Relaxed point defects in Hf4N5 (I4/m)

Each is one defect in a periodic cell, named by the atoms that it adds and removes. Nearby atoms may have rearranged, and its site needn't be the most stable one. Unless it was free, the lattice is the bulk crystal's, which may come from another functional.

One interstitial H atom (HHf16N20), relaxed in r2SCAN with the lattice free:
37
Lattice="0 14.2894 0 0 -21.4341 4.4274 7.1447 21.4341 0" pbc="T T T"
N 1.334 4.344 0.001
Hf 2.091 6.408 0.002
N 2.818 15.622 0.001
Hf 0.753 16.38 0.002
Hf 6.409 19.36 0.002
N 4.344 20.118 0.001
Hf 5.072 29.332 0.002
N 5.829 31.396 0.001
N 0.769 -4.873 2.201
Hf 1.518 -2.812 2.2
N 2.272 -0.752 2.201
Hf 2.804 1.406 2.2
N 0.771 2.272 2.203
Hf 1.407 4.358 2.2
Hf 4.358 5.755 2.2
N 2.273 6.391 2.203
N 4.89 7.913 2.201
Hf 2.829 8.662 2.2
Hf 5.644 9.973 2.2
N 3.581 10.725 2.194
N 6.394 12.034 2.201
Hf 4.334 12.788 2.2
N 4.89 15.06 2.203
Hf 5.756 17.093 2.2
N 6.391 19.178 2.203
N 3.581 3.581 2.372
H 3.581 3.581 3.405
N 0.009 -14.281 4.416
Hf 0.746 -12.214 4.403
N 1.326 -9.941 4.408
Hf 2.076 -7.874 4.403
N 0.009 -7.136 4.416
Hf 5.087 0.746 4.403
N 2.813 1.325 4.408
N 5.837 2.813 4.408
Hf 6.416 5.086 4.403
N 4.349 5.836 4.408

One interstitial F atom (FHf32N40), relaxed in r2SCAN with the lattice free:
73
Lattice="-7.2173 7.2468 0.0009 7.1986 7.2281 -0.0162 -7.1974 0.0186 -8.766" pbc="T T T"
N -10.025 5.928 -8.764
Hf -12.296 6.522 -8.751
N -14.393 7.25 -8.763
N -11.611 8.562 -8.761
Hf -7.912 12.42 -8.775
Hf -7.93 5.176 -8.736
Hf -9.246 7.957 -8.726
N -4.299 8.577 -8.743
N -7.323 7.167 -8.493
Hf -4.309 1.56 -6.577
N -6.394 2.328 -6.592
N -3.583 3.622 -6.592
Hf -5.651 4.36 -6.603
N -7.996 4.911 -6.562
N -0.77 4.939 -6.59
Hf -10.084 5.674 -6.56
Hf -2.853 5.696 -6.6
N -4.883 6.427 -6.622
N -2.269 8.035 -6.581
N -9.515 8.075 -6.557
Hf -4.301 8.798 -6.603
N -6.411 9.549 -6.613
Hf -8.712 10.134 -6.594
Hf -1.499 10.113 -6.589
N -3.59 10.859 -6.586
Hf -5.671 11.58 -6.592
N -4.904 13.668 -6.588
N -4.398 1.304 -4.37
N -1.287 2.823 -4.396
N -5.866 4.473 -4.428
Hf -0.713 5.126 -4.397
Hf -7.895 5.21 -4.405
N -2.789 5.921 -4.398
Hf -5.086 6.522 -4.414
Hf 2.078 6.482 -4.399
N 0.029 7.233 -4.39
N -7.19 7.251 -4.408
Hf -9.279 7.99 -4.387
Hf -2.038 7.954 -4.406
N -4.391 8.554 -4.4
Hf -6.462 9.317 -4.408
Hf 0.738 9.333 -4.409
N -1.312 10.03 -4.417
N -5.903 11.633 -4.407
N -2.765 13.167 -4.417
N 2.416 6.177 -2.308
N 0.718 9.78 -2.332
N -2.308 0.836 -2.206
Hf -1.475 2.882 -2.192
N -3.585 3.633 -2.199
Hf 1.579 4.289 -2.205
Hf -5.677 4.418 -2.197
N -0.787 4.922 -2.191
Hf -2.848 5.7 -2.196
N -4.879 6.475 -2.208
N -2.262 8.041 -2.192
Hf -4.304 8.751 -2.195
Hf 2.889 8.857 -2.206
N -6.41 9.506 -2.204
Hf -1.472 10.112 -2.22
N -3.572 10.807 -2.199
N -0.777 12.191 -2.223
Hf -2.846 12.884 -2.214
F 1.125 7.781 -1.505
Hf 0.727 2.027 -0.01
N -1.297 2.786 -0.006
N 1.317 4.425 -0.022
N 4.424 5.903 -0.029
Hf 2.05 6.514 -0.048
Hf 5.096 7.963 -0.023
Hf 0.736 9.314 -0.037
N -1.29 10.047 -0.015
N 1.317 11.644 -0.018

One interstitial Al atom (AlHf32N40), relaxed in r2SCAN with the lattice free:
73
Lattice="-7.1256 7.1256 0 7.1256 7.1256 0 0 -7.1256 -8.8616" pbc="T T T"
N 1.292 -2.819 -8.855
N -2.838 -1.294 -8.855
N 2.817 1.311 -8.855
N -1.313 2.836 -8.855
Hf 0.743 -4.975 -8.845
Hf -4.994 -0.745 -8.845
Hf 4.973 0.762 -8.845
Hf -0.764 4.992 -8.845
Hf 1.482 -2.818 -6.665
Hf -2.837 -1.484 -6.665
N 4.877 0.77 -6.659
Hf 2.816 1.501 -6.665
N -6.375 2.247 -6.659
Hf -1.503 2.835 -6.665
N -3.573 3.571 -6.651
N 3.552 3.571 -6.651
N -0.772 4.896 -6.659
N 2.228 6.373 -6.659
N -0.772 -2.23 -6.643
N 2.228 -0.753 -6.643
N -2.248 0.77 -6.643
Hf -4.31 1.501 -6.638
N 0.751 2.247 -6.643
Hf 5.622 2.835 -6.638
Hf 1.482 4.308 -6.638
Hf -2.837 5.641 -6.638
Hf -0.764 -2.134 -4.458
Hf 2.132 -0.745 -4.458
Hf -2.153 0.762 -4.458
Hf 0.743 2.151 -4.458
N -4.309 1.311 -4.448
N 2.784 1.323 -4.427
N -1.325 2.803 -4.427
N 5.813 2.836 -4.448
N -5.821 4.339 -4.427
N 1.292 4.307 -4.448
Hf -0.773 5.086 -4.424
N -2.838 5.832 -4.448
N 4.32 5.819 -4.427
Hf 2.037 6.371 -4.424
N -0.01 7.134 -4.419
Hf -2.058 7.897 -4.424
Hf 0.752 9.182 -4.424
N -0.01 0.008 -4.179
Al -0.01 0.008 -2.22
N -2.112 0.717 -2.22
Hf 2.867 1.567 -2.22
N 0.698 2.11 -2.22
Hf -1.569 2.886 -2.22
N -3.573 3.571 -2.22
N 3.552 3.571 -2.22
Hf -5.577 4.257 -2.22
Hf 1.423 4.305 -2.22
N -0.777 4.891 -2.22
N 6.406 5.033 -2.22
Hf 4.238 5.575 -2.22
Hf -2.84 5.701 -2.22
N -5.035 6.425 -2.22
N 2.232 6.368 -2.22
N -2.253 7.9 -2.22
Hf 2.819 8.567 -2.22
N 0.756 9.377 -2.22
Hf -1.444 9.964 -2.22
N -0.01 0.008 -0.262
N -1.325 2.803 -0.013
Hf -0.773 5.086 -0.016
N 4.32 5.819 -0.013
Hf 2.037 6.371 -0.016
N -0.01 7.134 -0.022
Hf -2.058 7.897 -0.016
N -4.341 8.449 -0.013
Hf 0.752 9.182 -0.016
N 1.304 11.465 -0.013

One interstitial He atom (HeHf32N40), relaxed in r2SCAN with the lattice free:
73
Lattice="-7.1674 7.1674 0 7.1674 7.1674 0 7.1674 0 -8.8129" pbc="T T T"
N 7.159 0.019 -8.8
Hf 7.889 2.087 -8.797
N 5.852 2.82 -8.803
N 8.465 4.386 -8.796
Hf 6.428 5.119 -8.802
N 4.358 5.88 -8.803
N 11.525 5.88 -8.796
Hf 2.059 6.457 -8.802
Hf 9.226 6.457 -8.797
N 7.159 7.187 -8.8
Hf 5.091 7.917 -8.797
Hf 12.258 7.917 -8.802
N 2.792 8.494 -8.796
N 9.96 8.494 -8.803
Hf 7.889 9.254 -8.802
N 5.852 9.988 -8.796
N 8.465 11.553 -8.803
Hf 6.429 12.286 -8.797
N 3.575 3.603 -6.66
N 4.884 0.803 -6.597
Hf 5.646 2.872 -6.608
Hf 1.504 4.334 -6.608
Hf 8.674 4.334 -6.597
N 6.375 4.912 -6.596
Hf 4.306 5.674 -6.608
N 2.266 6.403 -6.597
N 9.433 6.405 -6.597
N 4.884 7.969 -6.597
Hf 2.844 8.702 -6.597
Hf 10.011 8.699 -6.608
N 0.773 9.461 -6.597
N 7.942 9.462 -6.597
Hf 5.644 10.039 -6.597
N 3.575 10.77 -6.597
N 6.377 12.08 -6.597
Hf 4.306 12.839 -6.597
N 2.79 1.325 -4.393
N 5.853 2.818 -4.393
He 3.575 3.603 -4.393
N 1.297 4.388 -4.393
Hf -0.74 5.115 -4.393
Hf 6.428 5.121 -4.393
N 4.36 5.881 -4.393
Hf 2.057 6.456 -4.393
Hf 9.231 6.455 -4.393
N -0.009 7.187 -4.393
N 7.159 7.187 -4.393
Hf -2.075 7.917 -4.393
Hf 5.087 7.918 -4.393
N 2.793 8.494 -4.393
Hf 0.723 9.259 -4.393
Hf 7.889 9.253 -4.393
N 5.851 9.988 -4.393
N 1.299 11.553 -4.393
N 4.357 13.046 -4.393
Hf 2.844 1.531 -2.178
N 0.775 2.294 -2.19
Hf 1.503 4.334 -2.178
N -0.791 4.912 -2.19
N 6.375 4.912 -2.19
Hf -2.861 5.672 -2.19
Hf 4.306 5.674 -2.178
N 2.266 6.403 -2.19
N -2.284 7.97 -2.19
N 4.884 7.969 -2.19
Hf 2.844 8.702 -2.19
N 0.773 9.461 -2.19
Hf -1.521 10.039 -2.178
Hf 5.643 10.039 -2.19
N 3.575 10.77 -2.19
Hf 1.507 11.501 -2.19
N 2.266 13.572 -2.19
N 3.575 3.603 -2.127

One interstitial Ni atom (Hf32N40Ni), relaxed in r2SCAN with the lattice free:
73
Lattice="-7.1701 7.163 0 7.1822 7.1751 0 -0.006 -7.169 -8.8121" pbc="T T T"
N 3.615 3.591 -6.675
Hf 1.512 -2.85 -6.609
N -0.763 -2.273 -6.612
Hf -2.837 -1.493 -6.615
N 2.288 -0.784 -6.61
N -2.27 0.768 -6.605
N 4.902 0.786 -6.621
Hf -4.316 1.518 -6.603
Hf 2.848 1.494 -6.614
N -6.384 2.273 -6.613
N 0.762 2.259 -6.596
Hf -1.515 2.84 -6.598
Hf 5.684 2.852 -6.618
N -3.58 3.578 -6.604
Hf 1.506 4.308 -6.606
N -0.77 4.885 -6.613
Hf -2.843 5.638 -6.608
N 2.288 6.38 -6.613
Hf -0.73 -2.078 -4.419
Hf 2.071 -0.734 -4.401
N 0.004 -0.007 -4.402
Hf -2.075 0.726 -4.404
N -4.361 1.302 -4.401
N 2.815 1.308 -4.419
Hf 0.729 2.055 -4.409
N -1.31 2.799 -4.401
N 5.866 2.805 -4.419
N -5.851 4.357 -4.401
N 1.325 4.363 -4.419
Hf -0.724 5.091 -4.402
N -2.792 5.847 -4.412
N 4.384 5.853 -4.408
Hf 2.077 6.435 -4.419
N 0.01 7.162 -4.418
Hf -2.069 7.895 -4.416
Hf 0.735 9.224 -4.411
N -2.274 0.78 -2.199
Hf 2.86 1.524 -2.217
N 0.792 2.279 -2.208
Hf -1.492 2.846 -2.202
N 3.596 3.584 -2.216
Hf -5.67 4.302 -2.214
Hf 1.518 4.319 -2.211
N -0.757 4.896 -2.208
N 6.406 4.891 -2.207
Hf 4.333 5.644 -2.212
Hf -2.831 5.676 -2.206
N -4.888 6.374 -2.207
N 2.294 6.385 -2.21
N -2.264 7.937 -2.215
Hf 2.854 8.663 -2.206
N 0.768 9.428 -2.224
Hf -1.509 10.009 -2.222
N -3.562 3.585 -2.146
Hf 0.757 2.081 -0.004
N -1.27 2.808 -0.004
N 1.339 4.374 -0.004
Hf -0.711 5.105 -0.004
N 4.411 5.849 -0.004
N -2.767 5.866 -0.004
Hf 2.084 6.441 -0.004
Hf -5.101 6.452 -0.004
N -7.153 7.165 -0.004
N 0.014 7.152 -0.004
Hf -2.108 7.912 -0.004
Hf 5.159 7.88 -0.004
N 2.853 8.441 -0.004
N -4.337 8.478 -0.004
Hf 0.688 9.191 -0.004
N -1.309 9.969 -0.004
Ni 2.916 10.398 -0.004
N 1.328 11.557 -0.004
Hf -0.708 12.238 -0.004

One interstitial O atom (Hf32N40O), relaxed in r2SCAN with the lattice free:
73
Lattice="-7.2363 7.2178 -0.009 7.2545 7.236 0.0032 -0.0166 -7.2234 -8.774" pbc="T T T"
N -0.019 0 -8.759
Hf -2.04 0.702 -8.758
N -4.478 1.27 -8.762
Hf 0.741 2.112 -8.773
N -1.282 2.795 -8.761
N 2.806 1.333 -8.745
Hf 1.524 -2.88 -6.589
N -0.782 -2.329 -6.602
Hf -2.888 -1.574 -6.6
N 2.304 -0.822 -6.564
N -2.323 0.845 -6.611
N 4.926 0.827 -6.587
Hf -4.371 1.514 -6.592
Hf 2.907 1.582 -6.586
N -6.454 2.293 -6.597
N 0.822 2.284 -6.607
Hf -1.593 2.903 -6.602
Hf 5.743 2.881 -6.582
N -3.634 3.61 -6.602
N 3.625 3.628 -6.584
Hf 1.497 4.347 -6.602
N -0.852 4.934 -6.637
Hf -2.914 5.699 -6.605
N 2.317 6.398 -6.593
N 1.056 4.298 -4.552
N 4.67 6.024 -4.523
Hf -0.699 -2.056 -4.392
Hf 2.074 -0.699 -4.382
N 0.039 0.015 -4.382
Hf -2.05 0.746 -4.402
N -4.455 1.267 -4.415
N 2.796 1.331 -4.377
Hf 0.73 2.137 -4.405
N -1.346 2.809 -4.408
N 5.943 2.804 -4.382
N -5.901 4.403 -4.399
Hf -0.771 5.164 -4.4
N -2.839 5.939 -4.407
Hf 2.079 6.452 -4.388
N -0.024 7.224 -4.396
Hf -2.072 7.959 -4.39
Hf 0.741 9.292 -4.384
O 2.988 4.847 -3.549
Hf 4.307 5.651 -2.266
N -2.31 0.827 -2.212
N 0.812 2.323 -2.2
Hf -1.573 2.895 -2.201
N -3.609 3.626 -2.198
Hf -5.64 4.305 -2.217
Hf 1.534 4.358 -2.24
N -0.798 4.922 -2.207
N 6.408 4.915 -2.214
Hf -2.883 5.717 -2.186
N -4.921 6.38 -2.196
N -2.295 7.985 -2.198
Hf 2.877 8.677 -2.198
N 0.844 9.527 -2.206
Hf -1.539 10.086 -2.169
Hf 2.921 1.563 -2.142
N 2.243 6.617 -2.086
N 3.732 3.434 -1.888
N -0.012 -0.007 -0.023
Hf 0.731 2.091 -0.018
N -1.314 2.812 -0.013
N 1.32 4.407 -0.014
Hf -0.709 5.14 -0.009
N -2.79 5.913 -0.012
N 4.446 5.934 -0.015
Hf -5.191 6.486 -0.012
Hf 2.074 6.516 -0.012
Hf 5.18 7.954 -0.014
N 1.299 11.629 -0.033
Hf -0.74 12.368 -0.045

One interstitial C atom (CHf32N40), relaxed in r2SCAN with the lattice free:
73
Lattice="-7.135 7.2407 -0.0001 7.188 7.2936 0 -7.1615 -0.0265 -8.8097" pbc="T T T"
N -5.845 4.399 -8.804
Hf -7.891 5.104 -8.795
N -2.783 5.913 -8.802
Hf -5.08 6.478 -8.796
N -7.142 7.208 -8.787
Hf -9.205 7.933 -8.805
Hf -6.4 9.303 -8.791
N -8.44 10.01 -8.795
N -7.959 4.817 -6.653
Hf -1.466 10.067 -6.651
Hf -5.616 11.649 -6.664
Hf -4.302 1.488 -6.623
N -6.366 2.241 -6.631
N -3.574 3.583 -6.614
Hf -5.68 4.305 -6.572
N -0.79 4.92 -6.62
Hf -9.991 5.653 -6.598
Hf -2.863 5.664 -6.619
N -4.9 6.396 -6.582
N -9.388 7.999 -6.588
N -2.259 8.007 -6.638
Hf -4.273 8.796 -6.608
N -6.32 9.597 -6.629
Hf -8.628 10.108 -6.574
N -3.549 10.851 -6.631
N -4.838 13.704 -6.644
N -4.353 1.26 -4.41
N -1.284 2.913 -4.41
N -5.844 4.203 -4.41
Hf -8.05 4.762 -4.41
Hf -0.728 5.199 -4.41
N -2.795 5.905 -4.41
Hf -5.132 6.5 -4.41
Hf 2.137 6.497 -4.41
C -7.375 6.645 -4.409
N 0.011 7.222 -4.41
N -6.906 7.795 -4.41
Hf -9.181 7.909 -4.41
Hf -2.088 7.966 -4.41
N -4.245 8.579 -4.41
Hf 0.779 9.302 -4.41
Hf -6.239 9.666 -4.41
N -1.297 9.928 -4.41
N -5.807 11.757 -4.41
N -2.893 13.093 -4.41
N -2.253 0.758 -2.231
Hf -1.493 2.867 -2.245
N -3.574 3.583 -2.205
Hf -5.68 4.305 -2.248
Hf 1.519 4.408 -2.155
N -0.79 4.92 -2.2
Hf -2.863 5.664 -2.201
N -4.9 6.396 -2.237
N 2.297 6.464 -2.175
N -2.259 8.007 -2.181
Hf -4.273 8.796 -2.211
Hf 2.886 8.782 -2.196
N 0.822 9.534 -2.188
N -6.32 9.597 -2.19
Hf -1.466 10.067 -2.169
N -3.549 10.851 -2.188
N -0.771 12.11 -2.167
Hf -2.803 12.946 -2.221
Hf 0.735 2.062 -0.028
N -1.305 2.769 -0.024
N -2.783 5.913 -0.017
Hf -5.08 6.478 -0.023
Hf 5.118 7.986 -0.014
N -4.341 8.526 -0.008
N 2.82 8.553 -0.002
N 1.343 11.692 -0.015
Hf -0.703 12.397 -0.025
N 0.046 14.502 -0.033

One interstitial B atom (BHf32N40), relaxed in r2SCAN with the lattice free:
73
Lattice="-7.1376 7.1582 -0.0289 7.1157 7.1364 -0.0078 7.1137 0.0116 -8.8458" pbc="T T T"
N 7.133 7.183 -8.862
N 2.743 8.502 -8.869
Hf 6.353 12.134 -8.874
Hf 7.869 2.125 -8.84
N 5.405 2.846 -8.806
N 8.408 4.354 -8.844
Hf 9.206 6.439 -8.847
N 10.124 8.796 -8.813
B 3.918 2.829 -8.341
N 3.589 3.506 -7.08
Hf 1.393 4.325 -6.663
Hf 8.639 4.344 -6.652
Hf 4.32 5.75 -6.678
N 2.251 6.349 -6.66
N 4.859 7.886 -6.657
Hf 2.782 8.687 -6.651
N 0.722 9.417 -6.654
N 7.89 9.397 -6.652
N 3.542 10.724 -6.665
N 6.376 12.03 -6.659
N 4.883 0.751 -6.614
Hf 5.769 2.784 -6.558
N 6.334 4.876 -6.649
N 9.369 6.4 -6.629
Hf 9.899 8.489 -6.568
Hf 5.592 9.963 -6.643
Hf 4.299 12.766 -6.648
N 4.32 5.805 -4.453
Hf 5.032 7.878 -4.459
N 2.791 1.329 -4.41
N 5.789 2.793 -4.42
N 1.323 4.332 -4.448
Hf -0.745 5.061 -4.447
Hf 6.394 5.097 -4.422
Hf 2.045 6.405 -4.439
Hf 9.196 6.386 -4.419
N -0.004 7.142 -4.432
N 7.113 7.136 -4.431
Hf -2.055 7.865 -4.421
N 2.803 8.457 -4.44
Hf 0.743 9.239 -4.45
Hf 7.839 9.217 -4.413
N 5.788 9.95 -4.436
N 1.282 11.485 -4.446
N 4.307 12.977 -4.448
Hf 2.819 8.633 -2.284
Hf 5.6 9.976 -2.277
N 3.544 10.73 -2.271
Hf 1.487 11.455 -2.259
Hf 2.805 1.523 -2.206
N 0.733 2.277 -2.209
N 3.549 3.575 -2.2
Hf 1.478 4.341 -2.201
N -0.78 4.884 -2.188
N 6.344 4.873 -2.231
Hf 4.289 5.627 -2.23
Hf -2.833 5.665 -2.237
N 2.258 6.401 -2.228
N -2.275 7.929 -2.242
N 4.871 7.904 -2.208
N 0.762 9.407 -2.212
Hf -1.506 9.98 -2.248
N 2.232 13.522 -2.222
Hf -0.714 5.2 -0.021
N 4.317 5.818 -0.01
N -2.8 5.853 -0.025
Hf -5.082 6.426 -0.033
N -7.113 7.156 -0.03
Hf 5.169 7.753 -0.023
Hf -2.119 7.929 -0.023
Hf 0.708 9.218 -0.027
N -1.315 9.965 -0.028
N 1.296 11.495 -0.035

One interstitial S atom (Hf32N40S), relaxed in r2SCAN with the lattice free:
73
Lattice="-7.2043 7.1755 0 7.1719 7.1431 0 0.0162 -7.1593 -8.9007" pbc="T T T"
Hf -2.742 5.805 -6.812
Hf 1.588 -2.836 -6.69
N -0.773 -2.308 -6.667
N -2.32 0.751 -6.689
Hf 2.848 1.388 -6.651
Hf -4.37 1.51 -6.687
N 0.786 2.241 -6.67
N -6.43 2.271 -6.663
Hf 5.757 2.724 -6.7
Hf -1.598 2.833 -6.69
N -3.607 3.543 -6.673
N 3.588 3.545 -6.727
N -0.745 4.85 -6.658
N 2.299 6.33 -6.67
Hf -2.814 -1.48 -6.632
N 2.342 -0.798 -6.637
Hf 1.447 4.291 -6.635
N 4.832 0.805 -6.452
Hf 2.072 -0.759 -4.465
N 0.021 -0.03 -4.473
Hf -2.046 0.71 -4.512
N -4.429 1.29 -4.492
Hf 0.744 2.064 -4.45
N -1.296 2.779 -4.474
N 1.305 4.332 -4.455
Hf -0.766 5.018 -4.454
N 4.419 5.815 -4.466
Hf 0.727 9.223 -4.45
Hf -0.75 -2.141 -4.447
N 2.759 1.274 -4.409
N 5.892 2.763 -4.426
N -5.883 4.348 -4.446
N -2.769 5.832 -4.435
Hf 2.056 6.401 -4.436
N 0.005 7.13 -4.428
Hf -2.062 7.869 -4.389
N -2.356 0.821 -2.449
Hf -5.741 4.308 -2.266
Hf -2.83 5.679 -2.269
N 2.326 6.362 -2.264
Hf 2.819 1.494 -2.214
N 0.758 2.254 -2.237
Hf -1.431 2.74 -2.2
N 3.581 3.527 -2.228
N -3.6 3.561 -2.173
Hf 1.572 4.323 -2.211
N 6.443 4.834 -2.243
N -0.789 4.852 -2.234
N -4.889 6.346 -2.231
N -2.336 7.91 -2.211
Hf 2.832 8.548 -2.25
N 0.77 9.4 -2.231
Hf -1.614 9.992 -2.211
Hf 4.446 5.789 -2.088
Hf 0.728 2.17 0
N -1.408 2.943 0
N 1.295 4.324 0
Hf -0.687 5.136 0
N 4.064 5.543 0
N -2.867 5.676 0
Hf -5.066 6.436 0
Hf 2.176 6.399 0
S 5.795 7.116 0
N -6.92 7.19 0
N -0.039 7.156 0
Hf -2.143 7.866 0
N -4.37 8.465 0
N 2.751 8.616 0
Hf 0.649 9.127 0
N -1.349 9.947 0
Hf 3.623 10.621 0
N 1.448 11.41 0
Hf -0.713 12.057 0

One interstitial Fe atom (FeHf32N40, net moment 4.4 μB), relaxed in r2SCAN with the lattice free:
73
Lattice="-7.139 7.1392 0 7.1392 7.1394 0 -0.0001 -7.1393 -8.8536" pbc="T T T"
N -0.771 -2.261 -6.651
N 4.885 0.769 -6.651
N 0.775 2.252 -6.651
N -3.567 3.565 -6.653
N 3.572 3.565 -6.736
N 2.259 6.362 -6.652
Hf 1.516 -2.824 -6.645
Hf -2.818 -1.453 -6.624
N 2.266 -0.756 -6.637
N -2.262 0.748 -6.637
Hf 2.822 1.444 -6.624
Hf -4.318 1.509 -6.646
N -6.385 2.26 -6.637
Hf -1.511 2.815 -6.645
Hf 5.692 2.816 -6.624
Hf 1.452 4.314 -6.624
N -0.75 4.871 -6.637
Hf -2.817 5.621 -6.646
Hf -0.732 -2.074 -4.425
Hf 2.071 -0.739 -4.437
N 0.002 -0.004 -4.431
Hf -2.067 0.73 -4.437
N -4.334 1.314 -4.43
N 2.805 1.314 -4.433
Hf 0.737 2.065 -4.425
N -1.316 2.798 -4.43
N 5.823 2.798 -4.433
N -5.818 4.332 -4.43
N 1.321 4.332 -4.433
Hf -0.732 5.066 -4.438
N -2.8 5.816 -4.43
N 4.339 5.817 -4.433
Hf 2.071 6.4 -4.426
N 0.003 7.135 -4.432
Hf -2.067 7.87 -4.426
Hf 0.737 9.204 -4.438
N -2.254 0.769 -2.212
Hf 2.822 1.509 -2.218
N 0.754 2.26 -2.226
Hf -1.447 2.816 -2.239
N 3.572 3.565 -2.211
Hf -5.687 4.314 -2.239
Hf 1.516 4.316 -2.218
N -0.771 4.879 -2.212
N 6.39 4.871 -2.226
Hf 4.322 5.621 -2.218
Hf -2.818 5.686 -2.239
N -4.88 6.362 -2.212
N 2.266 6.383 -2.226
N -2.262 7.887 -2.226
Hf 2.822 8.584 -2.24
N 0.775 9.391 -2.212
Hf -1.511 9.954 -2.218
N -3.567 3.565 -2.127
Hf 0.738 2.1 -0.005
N -1.36 2.822 -0.005
Fe -3.566 3.562 -0.005
N 1.318 4.342 -0.005
Hf -0.707 5.098 -0.005
N -2.823 5.774 -0.005
N 4.348 5.819 -0.005
Hf -5.1 6.425 -0.005
Hf 2.107 6.399 -0.005
N -7.137 7.135 -0.005
N 0.002 7.135 -0.005
Hf 5.104 7.845 -0.005
Hf -2.102 7.872 -0.005
N -4.343 8.45 -0.005
N 2.828 8.496 -0.005
Hf 0.712 9.172 -0.005
N -1.313 9.928 -0.005
N 1.364 11.448 -0.005
Hf -0.734 12.17 -0.005
